Relaxed point defects in Ti7SiN8 (Fm-3m)

Each is one defect in a periodic cell, named by the atoms that it adds and removes. Nearby atoms may have rearranged, and its site needn't be the most stable one. Unless it was free, the lattice is the bulk crystal's, which may come from another functional.

One interstitial Be atom (BeN64Si8Ti56, net moment 6 μB), relaxed in r2SCAN with the lattice free:
129
Lattice="0 -8.4111 -8.4111 8.4111 0 8.4111 -16.8713 16.773 16.8714" pbc="T T T"
N 2.115 -6.31 -2.107
Ti -2.079 -4.194 -2.131
N 0.004 -4.203 -1.943
N 1.931 -4.238 0.001
Ti 4.194 -4.238 0.006
N -0.031 -2.276 0.001
Ti 2.004 -2.203 -0.024
Ti -2.101 -2.101 0.001
N -4.218 -1.945 0.007
Ti -0.031 -0.013 0.006
N -4.218 -0.014 1.938
N 6.308 -6.31 2.086
N -2.127 -2.116 2.109
Ti -0.028 -2.136 2.129
N 2.08 -2.127 2.121
Ti -6.33 -0.022 2.119
Ti -2.101 -0.007 2.095
Ti 4.225 -2.203 2.196
Ti 2.004 0.018 2.196
N 4.2 -4.238 2.27
N -0.031 -0.007 2.27
N 6.143 -4.203 4.197
N 4.2 -2.276 4.232
Ti 2.071 -2.136 4.228
N -0.019 -1.953 4.22
Ti -4.217 -0.012 4.18
N -1.949 -0.007 4.19
Si -0.017 -0.009 4.218
N 1.931 -0.007 4.232
Ti 4.194 -0.013 4.232
N 0.004 1.936 4.197
Ti -6.337 2.081 4.213
Ti -2.079 2.125 4.188
N -4.211 2.256 4.19
Si -4.213 4.187 4.218
N 0.011 -0.007 6.149
N -4.211 4.215 6.149
N 2.092 -2.116 6.328
Ti 4.2 -2.101 6.302
N 6.308 -2.092 6.304
Ti -2.052 -0.037 6.252
Ti 2.106 -0.007 6.302
N -6.329 2.078 6.326
N -2.09 2.114 6.29
Ti 0.013 2.125 6.28
Ti -4.241 2.152 6.252
Ti -10.554 4.179 6.344
Ti -6.337 4.191 6.324
N 4.208 0 6.471
N -8.442 4.173 6.492
Ti 0.021 -0.012 8.417
N 2.262 -0.014 8.418
Si 4.195 -0.012 8.417
N 6.141 0 8.404
N 4.208 1.934 8.404
N -4.171 2.095 8.371
Ti 2.106 2.103 8.412
Ti -2.052 2.152 8.442
N 0.011 2.256 8.412
Si -8.448 4.167 8.437
N -6.49 4.175 8.429
Ti -4.217 4.225 8.417
N -1.949 4.215 8.412
Si -0.017 4.187 8.414
N -8.44 6.125 8.429
Ti -10.52 6.303 8.435
Ti -6.33 6.285 8.426
N -14.775 8.319 8.497
Si -13.101 7.926 8.89
N -0.019 4.185 10.358
N -2.126 2.078 10.53
Ti -0.013 2.081 10.537
N 2.092 2.077 10.52
Ti 4.2 2.103 10.506
Ti -6.33 4.166 10.53
Ti -2.123 4.191 10.537
Ti 2.071 4.176 10.541
N -10.557 6.27 10.546
Ti -8.449 6.285 10.53
N -6.336 6.28 10.536
Ti -4.226 6.285 10.53
Ti -10.52 8.381 10.513
N -12.707 8.319 10.565
N -4.228 4.175 10.691
N -8.44 8.387 10.691
Si -4.236 4.167 12.649
N -2.292 4.173 12.643
Ti -0.016 4.188 12.628
N 2.254 4.185 12.631
N -4.228 6.125 12.641
Ti -6.33 6.285 12.65
Ti -2.123 6.278 12.625
N -8.438 6.441 12.639
N -10.391 8.373 12.639
Si -8.448 8.379 12.649
N -6.49 8.387 12.641
N -8.442 10.323 12.643
Ti -10.554 10.472 12.636
N -12.653 10.635 12.639
Ti -14.765 10.487 12.661
N -8.438 8.373 14.592
N -12.653 12.588 14.592
Ti -4.234 6.303 14.72
N -2.126 6.286 14.737
Ti -0.013 6.278 14.735
Ti -6.312 8.381 14.72
N -4.171 8.444 14.72
N -10.546 10.48 14.747
Ti -14.765 12.566 14.74
N -6.345 6.27 14.757
Ti -10.559 8.371 14.76
Ti -12.655 10.467 14.76
Ti -8.436 10.472 14.755
Be -3.593 9.022 16.205
N -2.109 8.444 16.783
Ti -6.312 10.507 16.846
Ti -10.559 10.467 16.856
N -8.438 10.635 16.854
N -10.391 12.588 16.854
N -12.707 14.662 16.908
N -8.438 12.588 18.786
Ti -4.234 10.507 18.924
Ti -8.46 10.487 18.966
N -6.345 10.469 18.957
Ti -10.54 12.566 18.966
Ti -8.457 12.569 21.069
N -6.174 12.588 21.05
Ti -10.54 14.672 21.072
Ti -8.46 14.672 23.152
